Relaxed point defects in AgCd2AlO4 (I-42m)

Each is one defect in a periodic cell, named by the atoms that it adds and removes. Nearby atoms may have rearranged, and its site needn't be the most stable one. Unless it was free, the lattice is the bulk crystal's, which may come from another functional.

One O vacancy (Ag8Al8Cd16O31, charge +2), relaxed in r2SCAN:
63
Lattice="-10.2303 0 0 0 -10.2303 0 -5.1152 -5.1152 8.7569" pbc="T T T"
Ag -5.097 -5.097 0.001
Al -2.573 -2.572 0.019
Ag -10.187 -10.187 0.217
O -1.536 -8.698 0.985
O -6.593 -8.634 0.977
O -8.64 -6.589 0.973
O -3.568 -6.623 0.981
O -6.626 -3.568 0.982
O -1.563 -3.631 1.007
O -3.636 -1.564 1.003
O -8.697 -1.531 0.993
Cd -7.385 -10.348 1.905
Cd -10.35 -7.398 1.906
Cd -2.625 -10.232 2.128
Cd -10.228 -2.624 2.136
Cd -5.083 -7.615 2.204
Cd -7.616 -5.083 2.207
Cd -2.605 -5.102 2.238
Cd -5.102 -2.609 2.239
O -11.184 -11.18 3.201
O -4.12 -9.216 3.344
O -9.215 -4.119 3.349
O -6.189 -11.284 3.403
O -11.281 -6.193 3.401
O -6.131 -6.131 3.4
O -4.053 -4.056 3.48
Ag -2.638 -7.676 4.34
Al -5.143 -10.225 4.357
Al -10.224 -5.147 4.357
Al -5.112 -5.112 4.417
Ag -7.67 -2.638 4.37
Ag -12.761 -12.761 4.532
Al -10.507 -10.504 4.602
Ag -7.583 -7.585 4.641
O -4.091 -11.246 5.349
O -6.187 -9.179 5.334
O -9.178 -6.192 5.336
O -11.249 -4.099 5.347
O -9.19 -11.286 5.353
O -11.283 -9.185 5.355
O -4.099 -6.165 5.402
O -6.161 -4.099 5.405
Cd -10.217 -12.871 6.618
Cd -5.098 -12.81 6.552
Cd -12.869 -10.208 6.622
Cd -7.668 -10.242 6.589
Cd -10.243 -7.668 6.596
Cd -5.161 -7.644 6.601
Cd -7.645 -5.16 6.601
Cd -12.817 -5.1 6.551
O -11.734 -11.732 7.703
O -8.693 -8.696 7.727
O -8.689 -13.851 7.772
O -13.804 -13.803 7.775
O -6.624 -11.772 7.755
O -13.854 -8.682 7.773
O -11.774 -6.619 7.761
O -6.625 -6.624 7.849
Ag -10.185 -5.159 8.631
Al -12.758 -12.754 8.723
Al -7.685 -12.78 8.737
Ag -5.158 -10.187 8.66
Al -12.785 -7.682 8.742

One Ag vacancy (Ag7Al8Cd16O32, charge -1), loosely relaxed in r2SCAN:
63
Lattice="-10.2303 0 0 0 -10.2303 0 -5.1152 -5.1152 8.7569" pbc="T T T"
Al -2.595 -7.637 0.003
Al -7.638 -2.592 0.005
Ag -5.114 -5.115 0.092
O -6.614 -8.664 0.986
O -1.588 -8.644 1.008
O -8.663 -6.613 0.986
O -3.613 -6.618 1.02
O -6.619 -3.613 1.02
O -1.563 -3.615 0.982
O -8.643 -1.586 1.01
O -3.616 -1.565 0.982
Cd -7.699 -10.215 2.093
Cd -2.53 -10.247 2.093
Cd -10.216 -7.7 2.092
Cd -10.246 -2.532 2.095
Cd -5.106 -7.677 2.236
Cd -7.676 -5.105 2.238
Cd -2.551 -5.122 2.229
Cd -5.123 -2.554 2.231
O -9.195 -9.194 3.349
O -11.269 -11.268 3.352
O -6.17 -11.221 3.361
O -4.057 -9.238 3.365
O -11.222 -6.17 3.361
O -6.143 -6.143 3.418
O -9.238 -4.056 3.367
O -4.087 -4.088 3.413
Al -10.231 -10.23 4.332
Ag -2.565 -7.66 4.334
Ag -7.658 -2.566 4.336
Ag -12.774 -12.776 4.385
Al -5.115 -10.23 4.371
Ag -7.688 -7.689 4.385
Al -10.231 -5.115 4.372
Al -5.114 -5.114 4.418
O -9.202 -11.26 5.33
O -11.258 -9.202 5.332
O -4.118 -11.284 5.376
O -6.111 -9.179 5.377
O -4.074 -6.153 5.392
O -9.179 -6.113 5.377
O -11.283 -4.119 5.377
O -6.153 -4.074 5.391
Cd -10.252 -12.783 6.515
Cd -12.785 -10.251 6.515
Cd -7.677 -10.21 6.516
Cd -10.212 -7.676 6.517
Cd -5.122 -12.817 6.644
Cd -5.107 -7.642 6.641
Cd -12.817 -5.123 6.645
Cd -7.643 -5.107 6.639
O -8.733 -13.781 7.75
O -13.738 -13.738 7.7
O -6.723 -6.721 7.696
O -11.705 -11.703 7.754
O -6.679 -11.728 7.753
O -8.756 -8.755 7.753
O -13.782 -8.73 7.752
O -11.728 -6.677 7.755
Al -12.746 -12.745 8.728
Ag -5.112 -10.23 8.742
Al -7.714 -7.713 8.725
Ag -10.228 -5.112 8.746

One Cd vacancy (Ag8Al8Cd15O32, charge -2), relaxed in r2SCAN:
63
Lattice="-10.2303 0 0 0 -10.2303 0 -5.1152 -5.1152 8.7569" pbc="T T T"
Al -7.655 -7.67 -0.001
Ag -10.133 -10.1 0.351
Ag -10.327 -5.248 0.355
O -1.532 -8.77 0.835
O -8.694 -6.57 0.843
O -6.633 -8.674 1.041
O -3.6 -6.668 1.033
O -6.652 -3.568 1.003
O -1.565 -3.626 0.991
O -8.663 -1.485 0.996
O -3.571 -1.544 1.01
Cd -2.479 -10.205 2.113
Cd -7.743 -5.129 2.11
Cd -10.231 -2.555 2.138
Cd -5.115 -2.557 2.176
Cd -7.7 -10.161 2.264
Cd -5.112 -7.669 2.252
Cd -2.535 -5.182 2.255
O -11.231 -11.264 3.363
O -6.11 -11.24 3.365
O -4.026 -9.233 3.409
O -6.201 -6.108 3.406
O -9.229 -4.077 3.362
O -4.117 -4.101 3.365
O -9.131 -9.198 3.548
O -11.33 -6.143 3.538
Ag -2.41 -7.783 3.979
Ag -7.825 -7.548 3.975
Ag -2.58 -12.766 4.386
Al -5.081 -10.251 4.402
Al -10.22 -10.241 4.399
Al -10.243 -5.1 4.394
Al -5.149 -5.088 4.4
Ag -7.647 -2.58 4.377
O -9.18 -11.321 5.345
O -11.281 -4.025 5.346
O -4.084 -11.301 5.411
O -6.09 -9.2 5.37
O -4.135 -6.141 5.365
O -6.145 -4.042 5.412
O -11.269 -9.31 5.463
O -9.194 -6.034 5.459
Cd -10.235 -7.67 6.427
Cd -10.227 -12.791 6.542
Cd -7.675 -10.181 6.463
Cd -12.784 -5.162 6.47
Cd -5.113 -7.67 6.565
Cd -5.114 -12.787 6.712
Cd -12.844 -10.24 6.669
Cd -7.621 -5.102 6.665
O -13.718 -13.837 7.704
O -6.741 -11.736 7.7
O -8.733 -8.695 7.732
O -11.727 -6.642 7.733
O -8.761 -13.813 7.775
O -11.698 -11.767 7.774
O -13.828 -8.664 7.789
O -6.631 -6.677 7.786
Ag -10.204 -10.232 8.593
Al -7.692 -7.692 8.745
Al -12.767 -7.646 8.745
Ag -10.254 -5.113 8.666
Al -7.692 -12.786 8.752

One Cd vacancy (Ag8Al8Cd15O32, charge -1, atomic moments summing to 1 μB), relaxed in r2SCAN:
63
Lattice="-10.2303 0 0 0 -10.2303 0 -5.1152 -5.1152 8.7569" pbc="T T T"
Al -7.669 -7.672 0.006
Al -2.561 -7.667 0.014
Ag -10.158 -10.098 0.309
Ag -10.301 -5.242 0.32
O -1.524 -8.772 0.868
O -8.706 -6.563 0.859
O -6.639 -8.676 1.041
O -3.592 -6.66 1.037
O -6.651 -3.565 0.999
O -1.539 -3.642 0.971
O -8.691 -1.476 0.983
O -3.572 -1.549 1.003
Cd -2.495 -10.22 2.122
Cd -7.725 -5.119 2.116
Cd -5.11 -7.667 2.236
Cd -10.233 -2.556 2.157
Cd -5.116 -2.555 2.178
Cd -7.697 -10.181 2.254
Cd -2.543 -5.16 2.256
O -11.228 -11.255 3.364
O -6.11 -11.239 3.371
O -4.021 -9.215 3.414
O -6.213 -6.128 3.419
O -9.226 -4.085 3.36
O -4.127 -4.101 3.372
O -9.12 -9.194 3.545
O -11.331 -6.144 3.522
Ag -2.398 -7.779 3.964
Ag -7.826 -7.561 3.968
Ag -2.573 -12.771 4.389
Al -10.22 -10.231 4.401
Al -5.082 -10.239 4.398
Al -10.24 -5.111 4.39
Al -5.154 -5.098 4.404
Ag -7.658 -2.571 4.375
O -9.187 -11.311 5.361
O -4.078 -11.287 5.406
O -11.276 -9.282 5.445
O -6.104 -9.185 5.359
O -4.128 -6.152 5.359
O -9.183 -6.067 5.435
O -6.161 -4.051 5.408
O -11.271 -4.037 5.355
Cd -7.661 -10.196 6.473
Cd -10.235 -7.669 6.457
Cd -12.792 -5.154 6.471
Cd -10.228 -12.793 6.555
Cd -5.11 -7.67 6.566
Cd -5.115 -12.788 6.669
Cd -12.835 -10.23 6.658
Cd -7.632 -5.113 6.66
O -13.75 -13.845 7.727
O -6.699 -11.723 7.741
O -8.718 -8.701 7.734
O -11.742 -6.639 7.742
O -8.746 -13.807 7.788
O -11.712 -11.766 7.781
O -13.851 -8.69 7.819
O -6.611 -6.658 7.807
Ag -10.202 -10.236 8.568
Ag -10.252 -5.112 8.629
Al -7.678 -7.694 8.746
Al -12.783 -7.647 8.754

One Al vacancy (Ag8Al7Cd16O32, charge -3), loosely relaxed in r2SCAN:
63
Lattice="-10.2303 0 0 0 -10.2303 0 -5.1152 -5.1152 8.7569" pbc="T T T"
Al -2.601 -7.631 0.01
Al -7.631 -2.598 0.014
Ag -10.227 -10.234 0.093
O -6.681 -8.761 0.949
O -8.756 -6.685 0.95
O -1.561 -8.672 0.995
O -3.621 -6.61 1.021
O -6.606 -3.624 1.02
O -1.469 -3.548 0.95
O -8.669 -1.561 1.001
O -3.543 -1.472 0.954
Cd -5.153 -7.738 2.133
Cd -7.733 -5.155 2.132
Cd -2.493 -5.077 2.131
Cd -5.076 -2.496 2.132
Cd -7.772 -10.264 2.348
Cd -2.454 -10.196 2.347
Cd -10.264 -7.772 2.34
Cd -10.195 -2.459 2.35
O -6.092 -6.094 3.289
O -4.14 -4.141 3.287
O -6.107 -11.269 3.361
O -4.117 -9.19 3.367
O -11.269 -6.112 3.364
O -9.188 -4.123 3.362
O -11.529 -11.53 3.463
O -8.934 -8.931 3.455
Ag -7.517 -7.525 4.331
Ag -2.711 -2.716 4.324
Al -5.115 -10.23 4.379
Al -10.229 -5.115 4.377
Al -5.114 -5.119 4.358
Ag -7.549 -12.908 4.694
Ag -12.906 -7.552 4.683
O -9.007 -11.448 5.162
O -11.446 -9.014 5.179
O -4.132 -11.254 5.423
O -6.101 -9.209 5.422
O -9.207 -6.1 5.422
O -4.135 -6.095 5.433
O -11.25 -4.128 5.42
O -6.093 -4.139 5.43
Cd -10.239 -12.661 6.376
Cd -12.669 -10.24 6.379
Cd -7.797 -10.221 6.384
Cd -10.22 -7.792 6.382
Cd -5.157 -12.737 6.63
Cd -5.075 -7.725 6.632
Cd -12.733 -5.156 6.63
Cd -7.726 -5.074 6.63
O -13.848 -13.848 7.733
O -11.783 -11.783 7.726
O -8.678 -8.677 7.732
O -6.614 -6.611 7.734
O -8.764 -13.75 7.768
O -6.708 -11.698 7.773
O -13.753 -8.76 7.775
O -11.699 -6.706 7.776
Ag -10.229 -10.235 8.592
Al -12.814 -12.817 8.736
Ag -5.112 -10.233 8.726
Al -7.643 -7.645 8.739
Ag -10.223 -5.115 8.726

One Al vacancy (Ag8Al7Cd16O32, charge -2, atomic moments summing to 0.9 μB), loosely relaxed in r2SCAN:
63
Lattice="-10.2303 0 0 0 -10.2303 0 -5.1152 -5.1152 8.7569" pbc="T T T"
Al -2.591 -7.638 0.015
Al -7.638 -2.59 0.006
Ag -10.228 -10.233 0.1
O -6.692 -8.76 0.969
O -1.554 -8.675 1.014
O -8.752 -6.69 0.972
O -3.618 -6.612 1.016
O -6.608 -3.621 1.004
O -1.469 -3.541 0.965
O -8.673 -1.555 1.008
O -3.54 -1.476 0.97
Cd -5.145 -7.734 2.123
Cd -7.723 -5.141 2.125
Cd -2.496 -5.083 2.121
Cd -5.088 -2.505 2.125
Cd -7.772 -10.26 2.35
Cd -2.461 -10.206 2.341
Cd -10.254 -7.769 2.339
Cd -10.199 -2.461 2.347
O -6.106 -6.11 3.3
O -4.124 -4.129 3.298
O -6.104 -11.262 3.355
O -4.102 -9.176 3.38
O -11.281 -6.126 3.375
O -9.195 -4.126 3.357
O -11.545 -11.544 3.504
O -8.926 -8.921 3.523
Al -5.113 -10.225 4.373
Ag -7.526 -7.531 4.374
Al -10.232 -5.119 4.372
Al -5.113 -5.12 4.352
Ag -2.706 -2.711 4.374
Ag -12.91 -7.547 4.636
Ag -7.544 -12.913 4.667
O -8.999 -11.455 5.14
O -11.46 -8.997 5.132
O -4.116 -11.254 5.406
O -6.122 -9.197 5.395
O -9.2 -6.124 5.396
O -4.127 -6.103 5.418
O -11.255 -4.116 5.403
O -6.094 -4.137 5.421
Cd -10.223 -12.662 6.388
Cd -12.658 -10.231 6.384
Cd -7.795 -10.237 6.396
Cd -10.229 -7.802 6.388
Cd -5.155 -12.737 6.628
Cd -5.084 -7.719 6.63
Cd -12.741 -5.146 6.63
Cd -7.727 -5.077 6.626
O -13.849 -13.842 7.733
O -11.783 -11.784 7.722
O -8.677 -8.677 7.725
O -6.618 -6.611 7.732
O -8.758 -13.758 7.772
O -6.7 -11.701 7.776
O -13.755 -8.754 7.757
O -11.704 -6.702 7.76
Ag -10.226 -10.236 8.583
Al -12.815 -12.815 8.74
Ag -5.104 -10.229 8.731
Al -7.644 -7.645 8.741
Ag -10.228 -5.119 8.731

One interstitial O atom (Ag8Al8Cd16O33, charge -2), loosely relaxed in r2SCAN:
65
Lattice="-10.2303 0 0 0 -10.2303 0 -5.1152 -5.1152 8.7569" pbc="T T T"
Al -7.669 -7.671 0.04
Al -2.518 -7.734 0.035
Al -7.722 -2.517 0.033
Ag -5.171 -10.199 0.117
Ag -10.189 -5.184 0.126
O -3.902 -3.914 0.562
O -1.364 -3.579 0.88
O -3.568 -1.376 0.903
O -1.381 -8.707 0.97
O -8.694 -1.388 0.975
O -6.67 -8.695 1.064
O -8.687 -6.671 1.069
O -3.507 -6.859 1.168
O -6.839 -3.518 1.152
Cd -2.484 -10.197 2.1
Cd -2.654 -5.039 2.065
Cd -5.032 -2.657 2.069
Cd -10.205 -2.477 2.086
Cd -7.644 -10.254 2.304
Cd -5.113 -7.719 2.29
Cd -10.252 -7.649 2.3
Cd -7.72 -5.104 2.293
O -11.335 -6.045 3.349
O -11.258 -11.259 3.408
O -6.044 -11.338 3.355
O -4.007 -9.266 3.423
O -9.198 -9.2 3.448
O -6.151 -6.148 3.411
O -9.272 -3.996 3.412
O -4.072 -4.076 3.601
Ag -2.541 -2.544 4.064
Ag -2.564 -7.619 4.249
Ag -7.622 -2.562 4.261
Al -5.04 -10.316 4.391
Al -10.239 -10.239 4.427
Al -10.313 -5.036 4.38
Ag -7.626 -7.654 4.524
Al -5.149 -5.148 4.476
O -9.3 -6.092 5.337
O -9.203 -11.284 5.396
O -4.042 -11.339 5.419
O -6.088 -9.32 5.371
O -11.287 -9.206 5.393
O -11.329 -4.052 5.424
O -4.172 -6.248 5.452
O -6.246 -4.171 5.453
Cd -5.184 -12.821 6.532
Cd -12.825 -5.182 6.53
Cd -10.188 -12.842 6.582
Cd -12.84 -10.192 6.585
Cd -7.714 -10.232 6.642
Cd -10.239 -7.698 6.609
Cd -5.304 -7.737 6.679
Cd -7.734 -5.315 6.67
O -8.163 -8.148 7.016
O -13.757 -13.755 7.712
O -8.663 -13.858 7.77
O -11.767 -11.77 7.768
O -6.67 -11.766 7.775
O -13.846 -8.664 7.771
O -11.757 -6.665 7.773
O -6.514 -6.515 8.049
Ag -5.003 -5.008 8.448
Ag -10.375 -10.375 8.585
Al -7.762 -7.762 8.747

One interstitial Ag atom (Ag9Al8Cd16O32, charge +1), loosely relaxed in r2SCAN:
65
Lattice="-10.2303 0 0 0 -10.2303 0 -5.1152 -5.1152 8.7569" pbc="T T T"
Al -2.434 -7.71 0.034
Al -7.72 -2.524 0.04
Ag -10.177 -10.231 0.171
O -6.633 -8.695 0.91
O -3.523 -1.538 0.928
O -1.403 -8.714 1.022
O -8.659 -6.633 0.998
O -1.491 -3.6 1.002
O -8.745 -1.525 1.039
O -3.383 -6.753 1.199
O -6.758 -3.465 1.206
Cd -2.492 -10.259 2.134
Cd -7.669 -10.189 2.129
Cd -5.129 -7.704 2.139
Cd -10.157 -7.67 2.241
Cd -5.016 -2.522 2.168
Cd -10.236 -2.56 2.254
Cd -7.768 -5.155 2.414
Cd -2.385 -5.063 2.44
O -6.143 -11.23 3.287
O -4.018 -9.215 3.286
O -11.251 -11.242 3.428
O -9.137 -9.208 3.441
O -6.09 -6.165 3.372
O -4.064 -4.066 3.383
O -11.156 -6.2 3.504
O -9.223 -4.034 3.513
Ag -7.656 -7.638 4.237
Ag -7.588 -12.745 4.314
Al -5.077 -10.224 4.254
Ag -12.701 -2.605 4.342
Al -10.199 -10.228 4.411
Ag -2.567 -7.71 4.394
Al -5.08 -5.117 4.369
Al -10.186 -5.125 4.506
O -4.119 -11.326 5.24
O -6.023 -9.141 5.265
O -4.023 -6.135 5.343
O -6.142 -4.101 5.335
O -9.179 -11.277 5.392
O -11.218 -9.182 5.394
O -9.124 -6.142 5.462
O -11.25 -4.115 5.469
Cd -7.495 -10.279 6.302
Cd -12.907 -10.177 6.314
Cd -5.109 -12.804 6.514
Cd -5.054 -7.657 6.539
Cd -10.148 -12.812 6.587
Cd -10.23 -7.656 6.59
Cd -12.796 -5.127 6.624
Cd -7.594 -5.112 6.615
O -11.906 -11.894 7.518
O -8.475 -8.575 7.539
O -6.615 -11.752 7.74
O -13.902 -13.859 7.757
O -8.639 -13.815 7.83
O -13.777 -8.719 7.761
O -11.748 -6.654 7.829
O -6.486 -6.59 7.776
Ag -10.189 -5.123 8.607
Al -12.85 -12.832 8.701
Ag -15.315 -10.243 8.748
Ag -11.469 -10.245 8.744
Ag -8.835 -10.219 8.748
Al -7.536 -7.62 8.717

One interstitial Cd atom (Ag8Al8Cd17O32, charge +2), loosely relaxed in r2SCAN:
65
Lattice="-10.2303 0 0 0 -10.2303 0 -5.1152 -5.1152 8.7569" pbc="T T T"
Ag -10.224 -10.237 0.086
Al -2.609 -7.623 0.053
Al -7.612 -2.62 0.056
O -6.601 -8.672 0.976
O -1.535 -8.695 0.959
O -8.655 -6.61 0.987
O -1.556 -3.628 0.968
O -3.62 -1.574 0.98
O -8.685 -1.544 0.958
O -3.568 -6.666 1.213
O -6.656 -3.579 1.221
Cd -5.116 -5.128 1.321
Cd -2.5 -10.282 2.114
Cd -7.714 -10.196 2.117
Cd -10.182 -7.728 2.117
Cd -10.266 -2.517 2.113
Cd -5.102 -7.931 2.346
Cd -2.304 -5.125 2.336
Cd -7.914 -5.113 2.363
Cd -5.116 -2.321 2.353
O -6.079 -6.097 3.239
O -4.136 -4.152 3.233
O -11.263 -11.279 3.396
O -9.184 -9.198 3.395
O -6.261 -11.138 3.458
O -3.95 -9.333 3.46
O -11.13 -6.271 3.454
O -9.323 -3.961 3.464
Al -10.226 -10.236 4.365
Al -5.108 -10.234 4.43
Ag -7.656 -7.676 4.394
Al -10.231 -5.117 4.43
Al -5.108 -5.119 4.387
Ag -12.787 -2.575 4.405
Ag -7.669 -12.785 4.527
Ag -12.781 -7.675 4.49
O -4.175 -11.387 5.378
O -9.21 -11.25 5.411
O -11.24 -9.221 5.406
O -6.037 -9.085 5.384
O -9.076 -6.054 5.373
O -4.081 -6.146 5.371
O -11.379 -4.192 5.389
O -6.139 -4.087 5.362
Cd -12.918 -10.234 6.445
Cd -7.526 -10.235 6.449
Cd -10.229 -7.539 6.442
Cd -10.228 -12.93 6.451
Cd -5.17 -12.842 6.693
Cd -5.045 -7.628 6.698
Cd -12.834 -5.186 6.703
Cd -7.62 -5.06 6.685
Ag -10.227 -10.227 7.564
O -11.736 -11.745 7.661
O -8.71 -8.718 7.65
O -13.794 -13.801 7.812
O -8.742 -13.767 7.806
O -6.692 -11.716 7.812
O -13.754 -8.757 7.811
O -11.7 -6.707 7.816
O -6.656 -6.662 7.806
Al -12.734 -12.74 8.744
Al -7.718 -7.723 8.737
Ag -15.333 -10.243 8.751
Ag -10.218 -5.121 8.752

One interstitial Al atom (Ag8Al9Cd16O32, charge +3), loosely relaxed in r2SCAN:
65
Lattice="-10.2303 0 0 0 -10.2303 0 -5.1152 -5.1152 8.7569" pbc="T T T"
Ag -9.819 -5.107 0.036
Ag -5.544 -5.11 0.012
Ag -10.143 -10.236 0.072
Ag -5.194 -10.23 0.064
O -1.466 -8.642 0.905
O -3.388 -6.356 0.945
O -1.732 -3.885 0.944
O -3.651 -1.594 0.917
O -6.602 -8.646 0.997
O -8.742 -1.586 1.004
O -8.669 -6.679 1.061
O -6.671 -3.545 1.068
Cd -2.556 -10.232 1.981
Cd -7.672 -10.228 2.097
Cd -10.181 -7.768 2.225
Cd -5.103 -7.555 2.174
Cd -10.241 -2.674 2.185
Cd -5.165 -2.461 2.241
Cd -7.67 -5.115 2.265
Cd -2.556 -5.118 2.91
O -11.295 -11.275 3.186
O -4.051 -9.185 3.181
O -6.227 -11.191 3.448
O -9.126 -9.266 3.44
O -6.105 -6.089 3.425
O -9.236 -4.144 3.428
O -11.158 -6.3 3.491
O -4.184 -3.937 3.497
Al -10.294 -10.306 4.269
Al -5.054 -10.146 4.268
Ag -7.722 -7.54 4.323
Ag -7.622 -2.697 4.329
Ag -12.727 -12.678 4.435
Ag -2.62 -7.782 4.439
Al -10.188 -5.2 4.478
Al -5.159 -5.034 4.481
O -9.317 -11.413 5.243
O -6.028 -9.041 5.245
O -4.114 -11.206 5.318
O -11.236 -9.251 5.322
O -4.011 -6.078 5.328
O -11.338 -4.156 5.322
O -9.18 -6.172 5.551
O -6.168 -4.063 5.552
Cd -7.666 -10.236 5.762
Cd -10.276 -12.886 6.524
Cd -12.79 -10.231 6.487
Cd -5.066 -7.579 6.535
Cd -5.11 -12.673 6.576
Cd -10.229 -7.792 6.583
Cd -12.787 -5.116 6.671
Cd -7.672 -5.121 6.733
O -11.787 -11.8 7.68
O -13.785 -8.668 7.69
O -13.868 -13.774 7.766
O -8.762 -13.776 7.824
O -6.842 -11.477 7.753
O -8.504 -8.985 7.764
O -11.709 -6.688 7.767
O -6.581 -6.687 7.833
Al -12.79 -12.787 8.748
Al -7.673 -12.793 8.732
Al -7.677 -10.238 8.718
Al -7.675 -7.666 8.74
Al -12.785 -7.672 8.753

O in place of one Ag atom (Ag7Al8Cd16O33, charge -1), loosely relaxed in r2SCAN:
64
Lattice="-10.2303 0 0 0 -10.2303 0 -5.1152 -5.1152 8.7569" pbc="T T T"
Al -7.622 -7.602 0.02
Al -7.599 -2.596 0.015
Al -2.597 -7.527 0.071
Ag -5.108 -5.075 0.176
O -3.71 -1.666 0.898
O -6.598 -8.635 1.03
O -8.657 -6.589 1.034
O -1.615 -3.681 1
O -6.605 -3.626 1.04
O -8.547 -1.572 1.048
O -3.612 -6.493 1.07
O -1.607 -8.448 1.159
Cd -2.453 -10.314 1.808
Cd -10.271 -2.46 1.941
Cd -7.661 -10.197 2.139
Cd -10.168 -7.656 2.194
Cd -5.056 -7.664 2.254
Cd -7.685 -5.077 2.285
Cd -5.124 -2.578 2.286
Cd -2.496 -5.136 2.391
O -4.023 -9.345 3.237
O -11.274 -11.238 3.27
O -9.322 -4.031 3.32
O -6.179 -11.268 3.421
O -9.158 -9.193 3.41
O -6.118 -6.124 3.434
O -11.206 -6.204 3.545
O -4.051 -4.054 3.497
Ag -2.596 -7.781 4.173
Ag -7.717 -2.609 4.198
Al -10.254 -10.252 4.314
Al -5.064 -10.252 4.338
Ag -7.695 -7.619 4.327
Ag -12.705 -12.713 4.356
Al -10.212 -5.058 4.45
Al -5.105 -5.097 4.455
O -9.236 -11.309 5.295
O -11.262 -9.213 5.322
O -6.071 -9.155 5.295
O -4.099 -11.267 5.407
O -4.053 -6.144 5.406
O -6.147 -4.051 5.411
O -9.097 -6.002 5.456
O -11.279 -4.082 5.452
Cd -7.642 -10.263 6.357
Cd -10.189 -7.655 6.422
Cd -12.761 -10.236 6.538
Cd -10.245 -12.752 6.587
Cd -4.998 -7.713 6.556
Cd -5.096 -12.806 6.671
Cd -12.821 -5.113 6.689
Cd -7.621 -4.945 6.738
O -8.761 -8.847 7.612
O -6.815 -6.96 7.597
O -6.701 -11.709 7.72
O -11.709 -6.723 7.708
O -13.731 -13.726 7.766
O -11.71 -11.677 7.795
O -13.788 -8.747 7.817
O -8.769 -13.726 7.906
O -6.29 -5.861 8.504
Ag -5.129 -10.273 8.731
Al -7.833 -7.893 8.738
Ag -10.293 -5.126 8.731

O in place of one Ag atom (Ag7Al8Cd16O33, charge -3), relaxed in r2SCAN:
64
Lattice="-10.2303 0 0 0 -10.2303 0 -5.1152 -5.1152 8.7569" pbc="T T T"
O -3.734 -6.492 0.928
O -6.486 -3.741 0.918
O -6.694 -8.736 0.999
O -8.739 -6.686 0.99
O -1.49 -3.531 1.004
O -3.537 -1.489 0.997
O -1.753 -8.471 1.066
O -8.458 -1.763 1.116
Cd -5.07 -7.752 2.122
Cd -2.477 -5.155 2.125
Cd -7.757 -5.062 2.117
Cd -5.162 -2.472 2.119
Cd -2.305 -10.285 2.192
Cd -7.905 -10.166 2.226
Cd -10.169 -7.906 2.192
Cd -10.285 -2.309 2.22
O -10.213 -10.192 2.45
O -6.194 -11.169 3.318
O -4.017 -9.289 3.309
O -11.172 -6.212 3.314
O -6.089 -6.079 3.254
O -4.161 -4.151 3.253
O -9.292 -4.034 3.314
Ag -7.473 -7.464 4.017
Ag -2.775 -2.765 4.029
O -11.526 -11.552 4.096
Ag -2.591 -7.642 4.143
O -8.9 -8.937 4.199
Ag -7.63 -2.602 4.184
Al -10.229 -10.233 4.291
Al -5.103 -10.229 4.345
Al -10.231 -5.121 4.345
Al -5.123 -5.116 4.363
O -9.147 -11.34 5.249
O -11.325 -9.156 5.256
O -4.09 -6.145 5.35
O -4.214 -11.344 5.371
O -5.986 -9.119 5.374
O -9.121 -6.009 5.375
O -11.346 -4.237 5.369
O -6.146 -4.089 5.363
Cd -10.36 -12.778 6.301
Cd -12.776 -10.34 6.323
Cd -7.7 -10.098 6.278
Cd -10.115 -7.701 6.304
Cd -5.181 -12.812 6.679
Cd -5.052 -7.638 6.676
Cd -12.824 -5.182 6.673
Cd -7.649 -5.054 6.683
O -13.821 -13.819 7.733
O -8.814 -13.707 7.699
O -11.783 -11.784 7.716
O -6.764 -11.647 7.684
O -13.714 -8.799 7.712
O -8.674 -8.676 7.718
O -11.66 -6.754 7.699
O -6.638 -6.637 7.742
Ag -10.223 -10.233 8.306
Ag -5.132 -10.227 8.613
Ag -10.238 -5.117 8.617
Al -12.805 -12.803 8.728
Al -7.808 -12.651 8.708
Al -12.659 -7.799 8.726
Al -7.657 -7.656 8.732

O in place of one Cd atom (Ag8Al8Cd15O33, charge -2), relaxed in r2SCAN:
64
Lattice="-10.2303 0 0 0 -10.2303 0 -5.1152 -5.1152 8.7569" pbc="T T T"
Al -7.637 -7.666 0.005
Al -7.604 -2.567 0.021
Ag -9.824 -0.213 0.255
Ag -10.361 -5.234 0.412
O -8.719 -6.57 0.808
O -1.656 -8.487 1.046
O -6.575 -3.625 0.974
O -3.574 -1.525 0.952
O -6.641 -8.637 1.104
O -3.663 -6.555 1.136
O -1.597 -3.623 1.054
O -8.519 -1.593 1.183
Cd -2.531 -10.239 2.104
Cd -7.724 -5.152 2.086
Cd -10.24 -2.596 2.21
Cd -5.101 -2.552 2.166
Cd -5.128 -7.64 2.337
Cd -7.674 -10.105 2.373
Cd -2.52 -5.159 2.39
O -11.228 -11.207 3.302
O -6.077 -11.246 3.372
O -4.004 -9.24 3.416
O -6.204 -6.053 3.441
O -9.18 -4.104 3.364
O -4.114 -4.038 3.427
O -9.127 -9.133 3.612
O -11.286 -6.167 3.606
Ag -2.397 -7.793 4.053
Ag -7.845 -7.46 4.088
Al -5.069 -10.25 4.413
Al -10.237 -10.218 4.384
Al -10.202 -5.082 4.419
Al -5.155 -5.039 4.442
Ag -7.605 -12.835 4.49
Ag -2.615 -12.665 4.478
O -9.196 -11.336 5.281
O -6.101 -9.142 5.29
O -4.11 -6.131 5.339
O -11.282 -3.964 5.273
O -4.13 -11.272 5.5
O -11.278 -9.32 5.485
O -6.132 -4.022 5.491
O -9.192 -5.95 5.573
Cd -7.709 -10.109 6.357
Cd -10.233 -7.654 6.425
Cd -12.742 -5.152 6.424
Cd -10.254 -12.763 6.524
Cd -5.071 -7.677 6.538
Cd -12.845 -10.243 6.731
Cd -7.604 -5.04 6.827
Cd -5.154 -12.759 6.878
O -13.621 -13.817 7.649
O -6.845 -11.579 7.721
O -8.734 -8.686 7.707
O -6.62 -6.763 7.742
O -11.744 -6.649 7.736
O -11.67 -11.744 7.817
O -13.83 -8.65 7.83
O -8.865 -13.728 7.886
O -6.21 -14.192 8.523
Ag -10.166 -10.219 8.563
Al -7.828 -12.598 8.747
Al -7.683 -7.721 8.735
Ag -10.34 -5.081 8.659
